Relaxed surfaces of PbO (Im-3)

Miller indices refer to the conventional cell with roughly a = 11.2 Å. A slab's termination, or an adsorbate's site, needn't be the most stable one. Unless it was free, the lattice is the bulk crystal's, which may come from another functional.

A (111) slab (48 O and 48 Pb atoms), relaxed in r2SCAN with the first 36 atoms held:
96
Lattice="15.4685 0 0 7.7343 13.3961 0 0 0 26.7559" pbc="T T F"
O 8.362 1.509 11.244
O 4.86 5.4 11.244
O 9.981 6.487 11.244
Pb 18.137 5.798 11.274
Pb 11.421 8.186 11.274
Pb 16.847 12.808 11.274
Pb 4.047 0.745 12.325
Pb 12.8 3.133 12.325
Pb 6.356 9.519 12.325
O 5.487 2.444 12.354
O 10.608 3.53 12.354
O 7.107 7.422 12.354
O 10.348 0.362 12.866
O 2.874 4.254 12.866
O 9.981 8.78 12.866
Pb 9.113 2.18 13.231
Pb 5.066 4.414 13.231
Pb 9.024 6.802 13.231
Pb 14.179 6.594 13.525
Pb 18.137 8.982 13.525
Pb 14.09 11.216 13.525
O 13.222 4.616 13.89
O 20.329 9.142 13.89
O 12.855 13.034 13.89
Pb 16.847 3.877 14.431
O 16.096 5.974 14.402
O 12.594 9.866 14.402
Pb 10.403 10.263 14.431
O 17.715 10.952 14.402
Pb 19.156 12.651 14.431
Pb 6.356 0.588 15.482
Pb 11.781 5.21 15.482
O 13.222 6.909 15.512
Pb 5.066 7.598 15.482
O 18.343 7.996 15.512
O 14.841 11.887 15.512
Pb 14.533 2.085 7.525
Pb 21.865 11.544 7.525
Pb 10.008 13.164 7.525
Pb 11.286 1.119 7.959
Pb 3.06 3.063 7.959
Pb 8.856 9.215 7.959
O 4.151 1.143 8.072
O 12.403 3.024 8.072
O 6.648 9.23 8.072
O 13.432 0.403 8.53
O 1.368 1.563 8.53
O 8.404 11.431 8.53
Pb 13.34 4.893 8.788
Pb 20.029 9.106 8.788
Pb 13.036 12.793 8.788
O 14.941 3.477 9.214
O 20.456 11.201 9.214
O 11.009 12.115 9.214
O 10.816 0.178 9.936
O 2.481 3.94 9.936
O 9.906 9.278 9.936
Pb 6.464 2.235 10.4
Pb 10.301 4.481 10.4
Pb 6.437 6.681 10.4
Pb 16.404 2.512 10.531
Pb 9.442 11.33 10.531
Pb 20.559 12.951 10.531
O 5.577 0.214 10.78
O 12.494 4.723 10.78
O 5.131 8.459 10.78
O 18.072 4.937 15.976
O 10.708 8.673 15.976
O 17.625 13.182 15.976
Pb 2.643 0.446 16.224
Pb 13.761 2.067 16.224
Pb 6.798 10.884 16.224
Pb 16.765 6.715 16.356
Pb 12.902 8.915 16.356
Pb 16.739 11.162 16.356
O 13.297 4.118 16.82
O 20.722 9.456 16.82
O 12.387 13.218 16.82
O 12.194 1.281 17.542
O 2.747 2.196 17.542
O 8.262 9.919 17.542
Pb 10.166 0.603 17.968
Pb 3.174 4.29 17.968
Pb 9.863 8.503 17.968
O 14.799 1.966 18.225
O 21.835 11.834 18.225
O 9.771 12.993 18.225
O 16.554 4.166 18.684
O 10.8 10.373 18.684
O 19.052 12.253 18.684
Pb 14.346 4.182 18.797
Pb 20.142 10.334 18.797
Pb 11.917 12.277 18.797
Pb 13.195 0.233 19.231
Pb 1.338 1.853 19.231
Pb 8.67 11.311 19.231

A (321) slab (48 O and 48 Pb atoms), relaxed in r2SCAN with the first 44 atoms held:
96
Lattice="9.4725 0 0 -3.1575 23.6286 0 0 0 27.9925" pbc="T T F"
O 1.024 10.503 11.448
Pb 3.305 4.238 11.458
O 5.291 3.239 11.587
Pb 0.147 16.113 11.628
O 6.827 18.599 11.685
Pb 6.168 6.849 12.013
O 0.512 18.235 12.199
Pb 4.211 22.562 12.218
O 3.67 18.862 12.258
Pb 1.053 1.23 12.5
Pb 5.262 17.336 12.569
O -0.512 23.332 12.811
O 5.803 0.331 12.87
Pb -1.053 19.632 12.852
Pb 0.147 11.716 13.057
Pb 6.168 2.453 13.442
O 5.803 23.595 13.384
O 1.024 15.326 13.483
O 5.291 8.062 13.621
Pb 5.262 10.29 13.645
Pb 3.01 14.327 13.611
O 2.134 12.327 13.858
O 4.181 21.428 14.135
Pb 1.053 23.465 14.348
O 4.181 2.064 14.371
Pb 3.305 19.428 14.381
O 5.291 18.429 14.51
Pb 3.305 7.674 14.551
O 0.512 10.16 14.608
Pb 6.168 22.039 14.936
O 3.67 9.796 15.123
Pb 7.368 14.123 15.141
O 6.827 10.423 15.181
Pb 1.053 16.419 15.423
Pb -1.053 8.897 15.492
O 2.645 14.893 15.735
Pb 2.104 11.193 15.775
O 5.803 15.52 15.793
Pb 3.305 3.277 15.98
O -0.512 15.156 16.307
O 4.181 6.888 16.406
Pb 6.168 17.642 16.365
Pb 6.168 5.888 16.535
O 5.291 23.252 16.545
Pb 7.185 5.729 7.177
O 7.422 7.923 7.531
Pb 0.209 7.922 7.735
Pb 2.195 3.299 7.784
O -0.174 5.789 7.943
O 2.274 1.203 8.273
Pb 0.211 0.885 8.711
Pb 7.109 9.428 9.126
O 0.389 3.088 9.188
O 6.871 4.822 9.194
O 3.727 4.024 9.303
Pb 5.669 2.935 9.422
Pb 4.106 7.124 9.356
O -0.525 8.358 9.805
Pb -0.487 4.911 9.97
O 2.545 8.583 10.128
Pb 6.403 20.127 10.238
O 5.704 8.327 10.377
Pb 2.991 10.624 10.607
Pb -0.227 22.846 10.591
O 0.866 0.053 10.655
Pb 2.139 18.536 10.665
O 2.095 16.414 10.789
O -1.182 20.824 10.914
O 4.143 6.253 11.371
Pb 0.787 8.261 11.517
Pb 8.685 1.865 16.476
O 5.329 3.874 16.621
O 7.497 12.931 17.078
O 4.22 17.341 17.204
O -0.866 10.074 17.338
Pb 4.176 15.22 17.328
Pb 6.542 10.909 17.402
Pb 3.324 23.131 17.386
O 3.769 1.799 17.615
Pb -0.088 13.628 17.755
O 6.928 1.543 17.864
Pb 0.487 5.215 18.022
O 0.525 1.768 18.187
Pb 5.366 3.002 18.636
Pb 3.804 7.192 18.571
O 5.745 6.102 18.69
O 2.602 5.304 18.799
O -0.389 7.039 18.805
Pb 2.364 0.699 18.866
Pb -0.211 9.241 19.282
O 7.198 8.923 19.719
O 0.174 4.337 20.05
Pb 7.277 6.827 20.209
Pb -0.209 2.205 20.258
O 2.051 2.204 20.461
Pb 2.288 4.397 20.815
